Relaxed structures: amorphous SiO2/HfO2 with an oxide layer of 50% Be and 50% Sr

Each slab has the added oxide between SiO2 below and HfO2 above. Learned potentials melted, quenched and relaxed it. DFT then relaxed only its middle, for up to 12 steps.

A slab (Be4Hf24O104Si24Sr4), relaxed in r2SCAN:
160
Lattice="10.5 0 0 0 10.5 0 0 0 28" pbc="T T F"
O 4.413 2.258 5.074
O 3.94 5.146 5.124
O 2.058 3.404 5.263
O 4.41 7.723 5.378
O 2.868 0.084 5.535
O 1.858 6.798 5.533
O 5.436 10.142 5.465
Si 3.628 3.621 5.608
O 9.622 7.086 5.582
O 7.02 7.79 5.74
Si 4.308 0.776 5.822
O 0.536 1.276 5.771
Si 3.434 6.524 5.86
Si 5.616 8.594 6.029
O 0.703 9.109 5.952
O 10.113 3.799 6.103
Si 0.883 2.815 6.192
O 7.891 5.193 6.212
Si 0.564 7.515 6.21
Si 8.194 6.815 6.333
Si 1.424 10.497 6.271
O 8.135 2.381 6.924
Si 8.693 3.921 6.877
O 3.928 3.719 7.197
O 4.317 1.161 7.414
O 3.536 6.479 7.47
O 5.439 8.671 7.646
O 1.507 2.741 7.708
O 0.491 7.145 7.806
O 1.609 0.13 7.893
O 6.822 0.281 7.942
O 8.406 7.182 7.914
Si 7.302 1.797 8.208
Si 4.563 2.6 8.151
O 6.127 2.892 8.249
O 8.848 4.271 8.437
Si 1.221 1.483 8.695
Si 6.03 9.64 8.796
Si 4.111 6.253 8.94
Si 9.74 7.282 8.852
O 10.178 1.537 8.992
O 5.75 6.155 9.051
O 3.338 4.984 9.541
O 4.78 10.443 9.567
O 7.828 1.833 9.732
O 4.102 2.522 9.74
O 9.575 8.667 9.698
O 9.884 6.042 9.928
O 6.572 8.618 9.947
O 2.171 1.131 9.993
Si 9.045 4.651 9.983
O 4.119 7.455 10.136
Si 9.33 1.834 10.336
Si 5.806 7.227 10.317
Si 3.749 0.924 10.383
O 7.609 4.895 10.608
Si 3.678 3.948 10.746
O 9.713 3.37 10.776
Si 9.708 9.372 11.241
O 9.54 0.579 11.279
O 5.12 4.248 11.329
O 2.489 3.618 11.653
O 0.645 9.023 11.733
Si 6.535 4.877 11.812
O 6.136 6.553 11.761
O 4.016 0.711 11.905
Sr 2.76 8.559 12.132
O 8.399 9.057 12.148
Be 7.735 10.223 12.755
Be 5.069 0.139 13.032
O 7.041 4.102 13.067
O 6.601 0.575 13.162
Sr 1.412 4.325 13.603
O 4.365 9.467 13.721
O 2.046 7.116 13.967
O 8.865 2.097 14.067
O 4.833 2.203 14.374
O 1.045 2.195 14.468
Hf 6.886 2.423 14.475
Sr 4.571 7.134 14.748
Si 10.144 1.516 14.846
O 10.246 10.394 14.825
Sr 2.995 0.766 14.968
O 3.454 4.621 15.014
Be 4.633 3.582 15.07
O 0.327 5.666 15.448
Si 1.263 7.004 15.362
O 6.09 4.069 15.462
O 0.615 8.248 16.168
O 7.108 1.334 16.262
O 9.961 1.64 16.542
O 2.397 6.752 16.544
O 5.362 8.428 16.513
O 8.443 3.731 16.664
Hf 10.261 9.992 16.826
O 8.357 9.23 16.91
Hf 3.171 4.867 17.014
O 4.98 5.928 16.957
O 8.377 6.236 16.996
O 1.712 0.307 17.119
Hf 6.46 9.993 17.072
O 4.536 0.359 17.153
O 4.176 3.195 17.165
Hf 10.041 4.816 17.209
Hf 6.784 4.89 17.185
O 1.462 3.794 17.29
Be 3.119 10.378 17.872
Hf 8.367 2.162 18.08
Hf 1.095 2.01 18.297
Hf 4.94 7.485 18.31
Hf 5.002 1.942 18.378
O 6.628 3.323 18.428
Hf 1.52 7.615 18.368
Hf 8.416 7.701 18.383
O 3.152 8.825 18.388
O 10.29 8.66 18.533
O 9.954 3.329 18.652
O 10.354 6.128 18.702
O 6.593 8.691 18.69
O 6.735 0.793 18.756
O 10.009 0.766 18.761
O 3.099 6.104 18.818
O 3.065 1.17 18.911
O 6.624 6.18 18.852
O 1.38 2.057 20.459
O 4.881 2.055 20.456
O 8.382 2.055 20.457
O 1.38 7.308 20.466
O 4.879 7.306 20.461
O 8.385 7.305 20.464
O 1.382 4.782 20.659
O 4.881 4.781 20.657
O 8.384 4.78 20.656
O 1.383 10.03 20.656
O 4.883 10.029 20.653
O 8.386 10.028 20.656
Hf 3.133 0.644 20.941
Hf 6.635 0.643 20.941
Hf 10.134 0.644 20.943
Hf 3.132 5.896 20.949
Hf 6.633 5.893 20.947
Hf 10.133 5.896 20.95
Hf 1.381 3.308 22.045
Hf 4.882 3.306 22.042
Hf 8.383 3.306 22.043
Hf 1.382 8.56 22.049
Hf 4.883 8.559 22.045
Hf 8.385 8.558 22.047
O 3.134 2.013 22.412
O 6.632 2.014 22.41
O 10.13 2.012 22.415
O 3.138 7.265 22.421
O 6.63 7.266 22.416
O 10.13 7.263 22.425
O 3.131 4.454 22.472
O 6.632 4.454 22.47
O 10.132 4.453 22.472
O 3.132 9.707 22.469
O 6.634 9.706 22.468
O 10.135 9.705 22.472

A slab (Be4Hf24O104Si24Sr4), relaxed in r2SCAN:
160
Lattice="10.5 0 0 0 10.5 0 0 0 28" pbc="T T F"
O 0.461 9.756 5.037
O 0.655 1.933 5.142
O 9.621 7.134 5.232
O 3.019 0.403 5.47
O 9.746 4.379 5.536
Si 1.363 0.512 5.646
Si 9.87 8.713 5.731
O 8.379 9.39 5.72
Si 10.28 2.947 6.127
O 5.738 10.232 6.15
Si 9.252 5.818 6.18
Si 4.124 10.233 6.527
O 7.651 5.815 6.585
O 3.642 8.702 6.588
O 8.962 2.128 6.665
O 4.944 6.432 6.663
Si 7.14 9.61 6.777
O 2.16 6.698 7.127
O 0.056 8.493 7.183
O 1.25 0.537 7.263
Si 3.674 7.267 7.299
O 0.745 3.134 7.443
Si 6.43 6.566 7.378
O 6.796 8.162 7.441
O 10.139 5.967 7.536
Si 0.728 7.141 7.779
O 7.773 0.113 7.891
O 4.055 0.388 8.021
Si 8.644 1.46 8.117
Si 0.999 1.764 8.299
O 10.066 1.17 8.913
O 6.143 5.999 8.9
O 3.961 7.389 8.894
O 7.933 2.561 9.065
O 2.237 1.865 9.202
Si 3.652 1.105 9.435
O 1.1 7.09 9.364
O 4.003 4.921 9.813
Si 4.8 6.315 9.803
O 4.571 2.356 9.874
O 0.424 4.484 10.301
Si 0.507 6.093 10.512
Si 8.184 3.134 10.587
O 9.497 6.736 10.573
O 3.337 0.183 10.74
Si 3.911 3.611 10.736
O 7.887 4.694 10.799
O 9.634 2.611 11.111
O 2.404 3.369 11.145
Sr 9.465 0.083 11.326
O 4.96 6.787 11.337
Si 0.779 3.138 11.392
O 7.094 2.313 11.453
Si 8.48 5.99 11.584
O 1.096 1.392 11.663
O 7.377 7.075 11.944
O 1.167 6.246 12.006
Si 2.493 0.622 12.098
O 4.69 3.759 12.144
Si 5.909 7.412 12.536
O 5.534 8.952 12.715
O 0.675 3.734 12.928
O 9.313 5.561 12.899
O 2.098 9.763 12.915
Si 7.141 1.997 13.039
O 7.538 0.438 13.093
O 3.346 1.601 13.066
Si 0.417 5.343 13.188
Si 4.333 2.857 13.468
O 10.092 10.04 13.465
O 5.762 2.183 13.846
O 8.218 2.899 13.829
Be 6.421 9.743 13.792
O 5.839 6.792 14.095
O 7.833 8.905 14.09
Si 0.96 9.633 14.204
Be 8.681 10.218 14.163
Sr 3.635 8.353 14.645
O 3.761 3.677 14.691
O 0.917 5.567 14.662
O 1.041 8.133 14.779
O 5.551 9.925 15.153
O 1.591 0.183 15.267
Sr 1.554 2.94 15.31
Hf 7.421 7.572 15.381
O 8.837 0.534 15.48
O 9.12 6.645 15.537
Be 0.319 6.785 15.5
Hf 8.406 2.481 15.734
Sr 5.065 4.999 16.325
O 9.894 3.64 16.371
O 7.309 3.865 16.707
O 7.422 8.983 16.871
O 3.502 9.227 16.907
O 3.571 1.33 17.035
Hf 5.243 10.476 17.049
O 7.062 1.325 17.092
O 3.214 6.381 17.072
O 7.014 6.409 17.067
O 0.066 9.241 17.138
O 0.127 1.308 17.225
Hf 8.854 5.311 17.245
O 0.408 6.289 17.154
Hf 1.809 10.422 17.372
Hf 8.912 10.374 17.51
Be 1.884 5.648 17.756
O 1.883 3.84 18.013
O 5.174 3.722 18.362
Hf 3.611 7.743 18.527
O 5.402 9.053 18.48
Hf 3.572 2.567 18.639
Hf 0.075 2.708 18.605
Hf 6.936 2.714 18.604
Hf 0.14 7.824 18.627
Hf 7.024 7.798 18.63
O 8.854 3.813 18.757
O 1.881 8.979 18.828
O 5.319 1.278 19.039
O 8.823 1.275 19.049
O 8.873 6.459 18.953
O 8.822 8.961 18.966
O 1.848 1.312 19.065
O 1.843 6.451 19.142
O 5.313 6.619 19.114
O 0.082 2.418 20.719
O 3.579 2.419 20.716
O 7.081 2.42 20.716
O 0.085 7.67 20.712
O 3.582 7.669 20.714
O 7.085 7.671 20.713
O 0.079 5.142 20.913
O 3.582 5.143 20.912
O 7.08 5.142 20.911
O 0.081 10.391 20.912
O 3.581 10.392 20.909
O 7.084 10.394 20.91
Hf 1.831 1.006 21.2
Hf 5.332 1.007 21.198
Hf 8.833 1.007 21.202
Hf 1.831 6.256 21.196
Hf 5.332 6.258 21.198
Hf 8.829 6.256 21.199
Hf 0.08 3.67 22.302
Hf 3.581 3.67 22.301
Hf 7.079 3.67 22.301
Hf 0.082 8.918 22.3
Hf 3.581 8.92 22.298
Hf 7.082 8.921 22.298
O 1.831 2.374 22.673
O 5.331 2.374 22.671
O 8.833 2.375 22.673
O 1.831 4.816 22.724
O 5.331 4.816 22.725
O 8.828 4.816 22.727
O 1.831 7.624 22.668
O 5.334 7.626 22.669
O 8.832 7.625 22.67
O 1.832 10.065 22.726
O 5.331 10.066 22.723
O 8.831 10.067 22.728

A slab (Be4Hf24O104Si24Sr4), relaxed in r2SCAN:
160
Lattice="10.5 0 0 0 10.5 0 0 0 28" pbc="T T F"
O 3.448 8.718 5.044
O 0.634 7.739 5.198
O 6.03 9.548 5.173
O 8.596 8.468 5.532
O 4.009 0.845 5.64
O 7.993 0.663 5.805
Si 2.166 7.961 5.769
Si 4.506 9.771 5.755
O 9.42 3.087 5.923
Si 7.485 9.611 5.946
O 9.349 5.873 6.015
O 2.666 6.396 5.996
O 3.148 3.468 6.107
Si 9.773 7.464 6.088
O 10.472 0.589 6.189
Si 9.185 1.55 6.483
Si 3.411 1.947 6.702
Si 9.834 4.478 6.729
Si 2.521 4.906 6.704
O 0.948 4.583 6.877
O 1.863 9.152 6.884
Si 1.078 0.036 7.245
O 2.069 1.305 7.361
O 4.611 9.432 7.352
O 7.209 9.273 7.509
O 10.144 7.732 7.665
O 4.399 2.02 8
O 8.902 1.745 8.083
O 3.348 5.159 8.061
O 9.188 4.302 8.217
Si 5.838 8.989 8.307
O 0.243 10.16 8.585
O 5.655 7.423 8.695
Si 10.422 8.61 9.008
Si 9.212 2.941 9.091
Si 4.137 2.094 9.607
Si 3.089 4.968 9.643
O 0.215 2.776 9.661
O 6.004 9.823 9.706
O 2.845 1.144 9.874
O 9.07 8.359 9.859
O 3.844 3.627 10.023
O 1.113 8.19 10.061
Si 5.289 6.864 10.181
O 8.197 2.975 10.333
O 1.609 4.894 10.297
O 3.799 6.24 10.338
O 6.317 5.769 10.739
O 5.221 1.744 10.757
Si 0.805 3.619 10.919
O 5.185 8.066 11.283
Si 6.15 9.394 11.282
Si 2.186 1.073 11.361
Si 8.861 8.061 11.438
O 1.056 10.443 11.466
Si 1.137 8.802 11.608
O 1.724 2.583 11.72
O 8.516 6.546 11.846
O 7.607 8.982 11.809
Si 8.618 3.26 11.883
O 10.06 4.074 11.854
Si 7.113 5.779 12.194
Si 4.868 1.275 12.307
O 10.166 8.482 12.281
O 3.361 0.68 12.365
O 5.76 10.425 12.433
O 7.5 4.235 12.53
O 2.242 8.302 12.61
O 8.727 1.97 12.792
Sr 3.793 6.537 13.057
O 6.28 6.428 13.37
O 5.108 2.312 13.472
Be 9.644 1.615 13.986
O 1.452 5.006 13.973
O 0.453 2.428 14.159
Be 0.185 4.112 14.186
Sr 7.18 2.556 14.802
O 2.863 1.619 14.911
Be 4.206 2.446 14.866
Sr 1.615 9.085 15.03
O 9.04 0.889 15.14
O 9.447 4.353 15.085
O 4.07 4.088 15.271
Si 1.443 2.096 15.421
O 3.301 7.071 15.404
Sr 7.462 7.476 15.368
Hf 2.426 5.235 15.66
O 5.084 1.885 16.13
O 1.365 3.435 16.383
O 0.966 0.96 16.483
O 7.977 9.431 16.736
O 0.888 5.937 16.834
O 5.932 6.246 16.886
O 2.926 9.41 16.904
Hf 9.403 0.359 17.05
O 6.917 3.396 16.962
Hf 9.796 4.558 17.045
O 5.392 9.299 16.966
O 8.82 6.415 17.093
O 0.01 9.03 17.096
Hf 4.884 3.841 17.213
Hf 4.3 7.614 17.3
Hf 4.171 0.582 17.434
O 9.516 2.539 17.571
O 3.432 5.427 17.608
O 3.404 2.649 17.903
Be 9.524 7.725 17.951
Hf 1.418 2.224 18.423
Hf 6.874 9.485 18.444
O 7.995 0.732 18.532
Hf 1.537 9.375 18.499
Hf 7.174 6.147 18.555
Hf 7.639 2.758 18.691
Hf 1.759 6.023 18.658
O 2.854 7.73 18.73
O 2.649 0.558 18.793
O 8.514 4.559 18.81
O 5.442 0.564 18.945
O 0.733 4.185 18.899
O 8.175 7.906 18.859
O 0.201 0.566 18.963
O 5.781 4.199 19.031
O 0.296 7.516 19.003
O 5.589 7.653 18.998
O 1.507 2.427 20.656
O 6.757 2.417 20.657
O 1.509 5.915 20.651
O 6.758 5.919 20.654
O 1.509 9.418 20.655
O 6.759 9.413 20.656
O 4.231 2.416 20.849
O 9.48 2.421 20.847
O 4.233 5.916 20.847
O 9.483 5.919 20.843
O 4.233 9.415 20.847
O 9.485 9.421 20.849
Hf 0.097 0.672 21.139
Hf 5.348 0.665 21.14
Hf 0.1 4.17 21.137
Hf 5.348 4.167 21.139
Hf 0.1 7.667 21.134
Hf 5.351 7.665 21.14
Hf 2.763 2.418 22.238
Hf 8.014 2.418 22.24
Hf 2.764 5.915 22.235
Hf 8.017 5.916 22.237
Hf 2.764 9.415 22.237
Hf 8.015 9.416 22.238
O 1.471 0.673 22.609
O 6.72 0.667 22.61
O 1.472 4.173 22.612
O 6.723 4.17 22.61
O 1.473 7.667 22.606
O 6.723 7.668 22.613
O 3.911 0.664 22.662
O 9.161 0.669 22.665
O 3.913 4.166 22.663
O 9.164 4.168 22.662
O 3.913 7.665 22.663
O 9.165 7.666 22.659

A slab (Be4Hf24O104Si24Sr4), relaxed in r2SCAN:
160
Lattice="10.5 0 0 0 10.5 0 0 0 28" pbc="T T F"
O 6.463 9.793 5.114
O 0.962 0.732 5.167
O 8.982 10.395 5.175
O 3.79 0.089 5.395
O 9.45 2.54 5.415
O 8.366 7.775 5.352
O 7.145 3.904 5.495
O 9.337 5.275 5.724
Si 7.912 9.303 5.693
Si 9.97 1.032 5.775
O 4.889 5.607 5.798
O 4.597 8.189 5.842
Si 2.286 0.317 6.031
O 4.737 3.018 6.038
Si 5.062 9.721 5.952
Si 8.681 3.822 6.062
Si 5.747 4.28 6.229
Si 9.066 6.73 6.406
Si 4.341 6.861 6.703
O 0.046 7.358 6.737
O 1.889 9.407 6.743
O 2.49 1.681 6.905
O 2.732 6.909 7.048
Si 3.699 2.698 7.227
Si 1.471 7.931 7.3
O 7.829 9.237 7.326
O 9.979 0.842 7.391
O 5.452 10.163 7.491
O 8.748 3.639 7.682
O 8.011 6.479 7.666
O 3.157 4.156 7.768
O 6.177 4.528 7.78
O 5.326 6.929 8.012
O 4.516 2.015 8.446
O 0.675 4.201 8.406
Si 6.609 5.971 8.387
Si 6.807 9.943 8.381
O 7.753 0.7 8.885
Si 9.375 0.856 8.875
O 1.209 8.169 8.874
Si 9.71 3.762 8.999
Si 2.179 4.178 9.069
O 9.706 2.252 9.639
O 6.172 9.348 9.727
O 10.119 10.191 9.7
Si 4.217 2.331 9.993
O 2.638 2.86 9.971
O 2.388 5.47 9.985
O 6.775 5.643 9.953
Si 0.744 9.112 10.09
O 9.27 4.673 10.27
O 5.21 3.506 10.512
O 4.507 0.93 10.722
O 2.068 9.672 10.818
Si 5.471 10.126 11.012
Si 5.795 4.934 11.065
O 4.653 6.047 11.204
O 0.036 8.113 11.165
Si 3.113 5.674 11.47
Be 0.925 6.962 11.673
O 4.481 9.008 11.668
Si 9.29 5.424 11.756
O 2.455 7.223 11.751
O 8.473 6.792 11.899
O 6.633 0.028 11.984
Be 9.204 8.119 12.041
Si 2.909 8.859 11.969
O 0.343 5.686 12.135
Sr 7.98 1.9 12.356
O 2.882 4.513 12.468
O 6.477 4.566 12.463
O 8.87 4.384 12.964
O 10.2 1.103 13.058
O 9.125 9.024 13.228
Sr 1.156 3.192 13.349
O 2.449 9.171 13.433
Si 7.398 4.49 13.854
Sr 6.587 9.121 13.969
Si 9.574 10.458 14.019
O 8.105 0.548 14.468
O 7.28 3.028 14.46
O 4.901 7.285 14.51
O 7.289 5.745 14.836
Sr 10.058 7.204 15.079
Hf 3.308 8.411 15.14
O 4.701 9.931 15.149
O 10.429 9.888 15.242
O 2.055 6.703 15.252
Be 7.67 1.768 15.5
O 1.038 4.069 15.51
Hf 5.832 6.732 16.162
O 7.166 8.212 16.485
O 6.586 1.27 16.595
O 8.861 2.111 16.578
O 4.293 5.175 16.697
Hf 2.229 5.319 16.699
O 2.124 9.038 16.656
O 3.774 1.319 16.957
O 4.448 8.108 17.01
Hf 5.139 10.42 17.046
Hf 0.067 3.184 17.069
O 0.962 1.393 17.205
O 9.795 5.242 17.164
O 9.841 8.119 17.256
Hf 0.404 9.961 17.284
O 6.67 5.923 17.932
O 1.815 3.647 17.978
O 1.472 6.693 18.008
Be 10.36 6.714 17.951
Hf 7.756 1.531 18.278
Hf 8.076 8.581 18.332
Hf 2.643 1.576 18.463
O 6.791 3.401 18.491
Hf 5.031 4.722 18.536
Hf 8.289 4.857 18.528
Hf 2.926 8.336 18.489
O 6.769 10.134 18.474
O 9.245 10.268 18.634
O 9.374 3.099 18.896
O 1.575 9.975 18.875
O 4.08 10.08 18.889
O 4.121 3.04 19.028
O 4.127 6.522 19.04
O 9.15 6.696 19.047
O 2.819 1.371 20.615
O 8.072 1.376 20.601
O 2.82 4.86 20.622
O 8.072 4.872 20.601
O 2.822 8.358 20.615
O 8.075 8.37 20.599
O 0.097 1.372 20.811
O 5.343 1.372 20.799
O 0.098 4.87 20.814
O 5.345 4.87 20.805
O 0.1 8.373 20.806
O 5.346 8.368 20.795
Hf 4.225 3.12 21.101
Hf 9.482 3.122 21.093
Hf 4.228 6.618 21.1
Hf 9.483 6.622 21.089
Hf 4.229 10.119 21.092
Hf 9.484 10.122 21.09
Hf 1.565 1.368 22.202
Hf 6.813 1.373 22.184
Hf 1.563 4.867 22.206
Hf 6.817 4.873 22.186
Hf 1.565 8.368 22.2
Hf 6.816 8.372 22.181
O 0.413 3.12 22.63
O 2.856 3.113 22.579
O 5.664 3.122 22.62
O 8.104 3.126 22.558
O 0.412 6.623 22.626
O 2.855 6.617 22.574
O 5.665 6.625 22.62
O 8.104 6.626 22.553
O 0.414 10.12 22.627
O 2.856 10.114 22.563
O 5.665 10.122 22.614
O 8.104 10.123 22.551

A slab (Be4Hf24O104Si24Sr4), relaxed in r2SCAN:
160
Lattice="10.5 0 0 0 10.5 0 0 0 28" pbc="T T F"
O 3.967 4.629 5.069
O 3.258 1.998 5.305
O 1.226 3.705 5.361
O 4.621 7.228 5.402
Si 2.859 3.557 5.664
O 6.643 5.344 5.732
Si 5.016 5.669 5.816
O 9.648 1.973 6.133
O 9.304 4.615 6.112
O 6.356 9.007 6.067
O 3.869 9.921 6.121
O 8.404 7.239 6.17
Si 10.417 3.417 6.343
Si 4.815 8.59 6.336
O 8.76 9.915 6.294
Si 8.084 5.656 6.497
Si 3.644 0.997 6.551
Si 7.81 8.662 6.699
Si 8.967 0.831 7.081
O 5.014 1.647 7.14
O 2.965 3.715 7.276
O 4.716 5.544 7.394
O 7.546 1.38 7.64
O 2.458 1.23 7.693
O 0.539 3.223 7.862
O 4.599 8.04 7.866
O 2.336 6.853 8.05
O 8.011 5.58 8.126
Si 2.073 2.758 8.228
Si 6.07 1.26 8.287
Si 3.93 6.607 8.292
O 7.625 8.585 8.332
O 9.85 0.458 8.376
O 5.637 10.237 8.655
O 10.43 6.488 8.85
O 0.984 8.976 8.941
Si 1.235 7.395 9.108
Si 8.999 5.906 9.387
Si 6.685 9.317 9.406
Si 0.188 10.183 9.477
O 6.006 2.23 9.579
O 2.419 2.768 9.839
O 4.034 6.299 9.895
O 1.188 0.664 10.19
O 9.409 4.603 10.228
O 7.564 10.376 10.286
O 8.135 6.722 10.543
O 6.102 8.265 10.453
O 1.698 7.2 10.627
O 9.889 9.381 10.631
Si 2.303 1.528 10.919
Si 6.051 2.718 11.15
Si 3.081 6.585 11.242
O 3.668 0.752 11.329
Si 8.629 9.95 11.397
O 7.444 3.486 11.48
Si 7.121 7.545 11.49
O 4.779 3.461 11.668
Si 8.883 4.162 11.689
O 6.197 1.343 12.121
O 9.98 3.075 12.136
O 3.714 7.843 12.098
O 9.17 0.654 12.296
O 2.722 5.46 12.267
O 8.078 8.683 12.261
O 1.512 1.647 12.402
Si 4.761 0.697 12.576
Si 10.382 1.688 12.747
O 6.157 7.088 12.702
O 8.889 5.248 12.884
O 5.278 9.687 12.965
Si 4.903 8.11 13.132
Sr 3.568 3.899 13.614
O 4.206 1.407 13.893
Sr 9.771 7.561 14.051
O 10.245 1.434 14.32
Be 8.482 4.865 14.341
Sr 7.522 0.901 14.555
O 4.579 7.908 14.705
Sr 2.149 0.754 14.879
O 1.182 8.931 15.04
O 8.745 3.477 15.067
O 7.952 6.053 15.117
Be 10.238 2.741 15.191
O 1.232 3.308 15.217
O 8.59 9.317 15.169
O 4.997 5.364 15.396
Be 4.178 6.659 15.498
Be 6.55 5.894 15.732
O 3.271 7.259 16.739
O 6.622 2.231 16.782
O 6.473 7.338 16.822
O 3.228 9.904 16.828
O 6.466 9.973 16.772
O 3.236 2.16 16.855
O 10.068 2.197 16.859
O 10.098 7.68 16.948
Hf 1.526 8.608 16.866
Hf 8.18 8.677 16.901
O 3.094 4.655 16.994
O 6.694 4.737 16.975
O 10.179 4.789 16.973
Hf 1.393 3.596 17.174
Hf 8.439 3.649 17.158
Hf 4.887 3.679 17.198
Hf 4.879 8.812 17.232
O 1.119 10.323 17.969
O 8.525 10.31 18.14
Hf 6.616 0.941 18.317
Hf 3.134 0.893 18.352
Hf 10.141 6.227 18.426
Hf 10.098 1.015 18.462
Hf 3.091 6.097 18.488
Hf 6.685 6.153 18.521
O 4.899 5.038 18.698
O 8.422 5.058 18.714
O 4.883 10.305 18.671
O 4.914 2.334 18.828
O 8.339 2.317 18.85
O 1.361 5.059 18.756
O 1.49 7.572 18.82
O 1.407 2.252 18.858
O 4.86 7.602 18.884
O 8.283 7.576 18.861
O 3.134 1.183 20.542
O 6.631 1.185 20.54
O 10.129 1.182 20.537
O 3.134 6.433 20.54
O 6.627 6.433 20.542
O 10.132 6.432 20.538
O 3.135 3.71 20.733
O 6.628 3.71 20.734
O 10.133 3.708 20.733
O 3.134 8.959 20.733
O 6.63 8.961 20.732
O 10.132 8.96 20.732
Hf 1.384 2.594 21.02
Hf 4.881 2.592 21.024
Hf 8.381 2.594 21.022
Hf 1.382 7.845 21.019
Hf 4.882 7.842 21.023
Hf 8.381 7.845 21.021
Hf 3.134 5.179 22.124
Hf 6.631 5.178 22.126
Hf 10.133 5.179 22.121
Hf 3.134 10.429 22.124
Hf 6.633 10.43 22.124
Hf 10.133 10.432 22.122
O 1.378 1.225 22.494
O 4.886 1.223 22.5
O 8.384 1.224 22.497
O 1.385 4.031 22.547
O 8.381 4.03 22.548
O 1.379 6.473 22.491
O 4.882 6.472 22.498
O 8.384 6.471 22.492
O 1.385 9.284 22.546
O 8.381 9.281 22.548
O 4.88 4.029 22.555
O 4.883 9.28 22.551

A slab (Be4Hf24O104Si24Sr4), relaxed in r2SCAN:
160
Lattice="10.5 0 0 0 10.5 0 0 0 29" pbc="T T F"
O 2.502 4.258 5.389
O 5.231 5.897 5.611
O 10.445 3.09 5.808
Si 3.899 4.96 6.039
O 7.493 2.953 6.233
O 7.966 6.501 6.268
Si 1.437 3.488 6.402
O 4.702 3.563 6.367
Si 9.06 3.06 6.748
Si 6.396 6.218 6.755
O 0.376 6.528 6.781
O 3.147 6.063 7.011
O 2.119 2.193 7.066
Si 6.14 3.351 7.115
Si 9.309 6.097 7.151
O 9.16 4.525 7.392
O 5.918 7.503 7.611
O 6.425 4.864 7.692
Si 1.668 5.991 7.702
O 9.197 1.808 7.781
O 1.319 4.409 7.762
O 5.834 2.175 8.185
O 5.696 10.062 8.35
O 3.481 0.656 8.431
Si 2.323 1.757 8.619
O 9.209 6.753 8.599
Si 5.029 0.92 8.85
Si 6.169 8.598 8.771
O 7.749 8.847 8.962
O 0.892 1.212 9.14
O 1.892 6.64 9.181
Si 9.854 1.72 9.264
O 3.003 2.825 9.649
Si 8.601 7.718 9.758
O 9.793 3.159 10.04
O 5.431 8.097 10.138
O 9.131 0.614 10.228
O 5.137 1.292 10.416
Si 1.616 6.436 10.742
O 7.622 6.845 10.72
O 9.664 8.538 10.678
Si 3.863 2.186 10.903
O 0.857 5.077 10.955
O 5.244 5.705 11.311
Si 6.104 7.095 11.305
Si 10.458 3.771 11.394
Si 9.657 10.046 11.366
O 2.96 0.987 11.504
O 2.057 7.551 11.679
O 0.693 10.436 11.67
O 4.243 3.337 11.88
O 0.933 2.632 12.01
Si 1.538 1.152 12.298
O 9.413 4.284 12.5
Si 4.605 4.791 12.51
Sr 3.775 9.013 12.464
O 5.946 7.836 12.693
O 8.86 10.124 12.776
O 3.276 5.383 13.134
O 5.757 4.445 13.575
O 1.96 0.973 13.798
Si 9.807 4.774 14.044
O 0.792 5.408 13.989
Be 2.288 5.325 14.296
O 0.363 9.617 14.446
Si 9.309 10.036 14.406
O 8.844 5.822 14.748
O 2.929 8.999 14.713
Be 1.798 10.195 14.8
O 7.278 2.979 14.93
O 9.908 3.379 14.93
Si 5.79 3.613 14.985
Sr 6.848 7.256 14.995
O 9.021 0.984 15.136
O 8.581 8.888 15.238
O 4.662 2.501 15.302
O 4.386 7.051 15.422
Sr 0.166 7.434 15.5
Si 8.662 2.495 15.59
Sr 1.974 2.554 15.593
O 2.637 5.016 15.786
Si 3.985 8.538 15.86
O 5.508 4.862 16.025
O 5.379 9.347 16.031
Be 4.044 5.712 16.088
O 2.062 0.281 16.205
Be 4.753 2.189 16.859
O 8.658 2.879 17.165
O 3.413 8.539 17.453
O 4.219 0.814 17.648
O 6.096 2.731 17.578
O 0.426 5.942 17.628
O 7.428 0.499 17.706
O 3.686 3.301 17.731
O 0.332 8.66 17.733
O 0.634 3.401 17.765
O 3.945 5.906 17.764
O 0.183 0.651 17.894
O 7.473 5.471 17.902
O 7.431 8.442 17.896
Hf 5.77 9.955 17.977
Hf 1.961 10.09 17.977
Hf 5.6 4.677 18.121
Hf 9.358 4.654 18.053
Hf 2.17 4.757 18.098
Hf 9.084 9.933 18.209
Hf 7.313 2.039 19.174
Hf 0.347 2.07 19.323
Hf 0.433 7.353 19.312
Hf 3.857 7.382 19.305
O 2.183 1.017 19.412
Hf 3.973 2.041 19.365
Hf 7.458 7.119 19.359
O 2.142 6.209 19.527
O 9.261 6.161 19.529
O 5.73 0.901 19.64
O 9.02 0.932 19.627
O 5.628 6.238 19.553
O 5.394 8.778 19.615
O 9.148 3.498 19.686
O 2.149 8.737 19.74
O 2.164 3.537 19.797
O 5.614 3.521 19.827
O 9.187 8.694 19.797
O 0.378 2.349 21.426
O 3.875 2.349 21.426
O 7.377 2.351 21.425
O 0.379 7.599 21.428
O 3.877 7.599 21.429
O 7.38 7.6 21.428
O 0.384 4.876 21.623
O 3.882 4.875 21.622
O 7.383 4.878 21.62
O 0.382 10.125 21.622
O 3.881 10.125 21.622
O 7.382 10.126 21.619
Hf 2.132 3.761 21.912
Hf 5.632 3.762 21.91
Hf 9.132 3.763 21.91
Hf 2.131 9.011 21.914
Hf 5.631 9.013 21.911
Hf 9.131 9.012 21.912
Hf 0.382 1.098 23.01
Hf 3.882 1.098 23.01
Hf 7.383 1.099 23.008
Hf 0.384 6.347 23.012
Hf 3.884 6.346 23.012
Hf 7.384 6.347 23.012
O 2.128 2.391 23.385
O 5.629 2.392 23.381
O 9.129 2.392 23.381
O 2.135 5.199 23.437
O 5.635 5.2 23.436
O 9.133 5.201 23.436
O 2.129 7.641 23.387
O 5.63 7.642 23.384
O 9.132 7.642 23.385
O 2.133 10.45 23.436
O 5.634 10.451 23.435
O 9.132 10.45 23.436
